Relaxed surfaces of NdNiAl (Pnma)

Miller indices refer to the conventional cell with roughly a = 7.0 Å, b = 4.3 Å, c = 7.8 Å. A slab's termination, or an adsorbate's site, needn't be the most stable one. Unless it was free, the lattice is the bulk crystal's, which may come from another functional.

A (101) slab (8 Al, 8 Nd and 8 Ni atoms), relaxed in RPBE:
24
Lattice="4.3939 0 0 0 10.5142 0 0 0 24.5982" pbc="T T F"
Nd 3.295 9.917 7.84
Nd 1.098 4.976 8.114
Ni 1.098 7.806 8.222
Al 3.295 2.6 8.72
Ni 1.098 1.166 9.133
Al 3.295 7.114 9.199
Ni 3.295 4.651 10.084
Al 1.098 9.25 10.123
Al 1.098 3.199 10.7
Nd 3.295 0.833 11.182
Ni 3.295 8.478 11.378
Nd 1.098 6.456 11.535
Nd 3.295 4.058 13.063
Ni 1.098 2.036 13.22
Nd 1.098 9.682 13.416
Al 3.295 7.316 13.898
Al 3.295 1.264 14.475
Ni 1.098 5.863 14.514
Al 1.098 3.401 15.399
Ni 3.295 9.348 15.465
Al 1.098 7.914 15.878
Ni 3.295 2.708 16.376
Nd 3.295 5.538 16.484
Nd 1.098 0.597 16.758

A (101) slab with N added as an adsorbate (16 Al, 1 N, 16 Nd and 16 Ni atoms), relaxed in RPBE with the first 30 atoms held:
49
Lattice="8.7879 0 0 0 10.5142 0 0 0 24.5982" pbc="T T F"
Nd 3.295 9.917 6.59
Nd 7.689 9.917 6.59
Nd 1.098 4.976 6.864
Nd 5.492 4.976 6.864
Ni 1.098 7.806 6.972
Ni 5.492 7.806 6.972
Al 3.295 2.6 7.47
Al 7.689 2.6 7.47
Ni 1.098 1.166 7.883
Ni 5.492 1.166 7.883
Al 3.295 7.114 7.949
Al 7.689 7.114 7.949
Ni 3.295 4.651 8.834
Ni 7.689 4.651 8.834
Al 1.098 9.25 8.873
Al 5.492 9.25 8.873
Al 1.098 3.199 9.45
Al 5.492 3.199 9.45
Nd 3.295 0.833 9.932
Nd 7.689 0.833 9.932
Ni 3.295 8.478 10.128
Ni 7.689 8.478 10.128
Nd 1.098 6.456 10.285
Nd 5.492 6.456 10.285
Nd 3.295 4.058 11.813
Nd 7.689 4.058 11.813
Ni 1.098 2.036 11.97
Ni 5.492 2.036 11.97
Nd 1.098 9.682 12.166
Nd 5.492 9.682 12.166
Al 3.291 7.3 12.673
Al 7.694 7.3 12.674
Al 3.297 1.263 13.192
Al 7.688 1.263 13.192
Ni 5.492 5.853 13.204
Ni 1.099 5.919 13.271
Al 1.099 3.44 14.09
Al 5.493 3.443 14.132
Ni 3.307 9.382 14.191
Ni 7.678 9.383 14.191
Al 5.493 7.878 14.582
Al 1.098 8.042 14.688
Ni 3.287 2.722 15.079
Ni 7.699 2.721 15.08
Nd 3.192 5.584 15.402
Nd 7.793 5.583 15.401
Nd 5.492 0.619 15.461
Nd 1.099 0.724 15.486
N 1.098 6.439 15.613

A (101) slab with N added as an adsorbate (16 Al, 1 N, 16 Nd and 16 Ni atoms), relaxed in RPBE with the first 30 atoms held:
49
Lattice="8.7879 0 0 0 10.5142 0 0 0 24.5982" pbc="T T F"
Nd 3.295 9.917 6.59
Nd 7.689 9.917 6.59
Nd 1.098 4.976 6.864
Nd 5.492 4.976 6.864
Ni 1.098 7.806 6.972
Ni 5.492 7.806 6.972
Al 3.295 2.6 7.47
Al 7.689 2.6 7.47
Ni 1.098 1.166 7.883
Ni 5.492 1.166 7.883
Al 3.295 7.114 7.949
Al 7.689 7.114 7.949
Ni 3.295 4.651 8.834
Ni 7.689 4.651 8.834
Al 1.098 9.25 8.873
Al 5.492 9.25 8.873
Al 1.098 3.199 9.45
Al 5.492 3.199 9.45
Nd 3.295 0.833 9.932
Nd 7.689 0.833 9.932
Ni 3.295 8.478 10.128
Ni 7.689 8.478 10.128
Nd 1.098 6.456 10.285
Nd 5.492 6.456 10.285
Nd 3.295 4.058 11.813
Nd 7.689 4.058 11.813
Ni 1.098 2.036 11.97
Ni 5.492 2.036 11.97
Nd 1.098 9.682 12.166
Nd 5.492 9.682 12.166
Al 3.295 7.284 12.585
Al 7.689 7.304 12.61
Al 3.295 1.287 13.235
Ni 1.078 5.878 13.221
Ni 5.513 5.878 13.221
Al 7.689 1.248 13.279
Al 1.13 3.403 14.118
Al 5.461 3.403 14.118
Ni 3.295 9.228 14.131
Ni 7.689 9.283 14.146
Al 1.076 7.907 14.598
Al 5.515 7.907 14.598
Ni 7.689 2.748 15.113
Ni 3.295 2.788 15.152
Nd 7.689 5.53 15.208
Nd 3.295 5.606 15.215
Nd 1.285 0.59 15.718
Nd 5.306 0.59 15.718
N 3.296 1.395 16.325
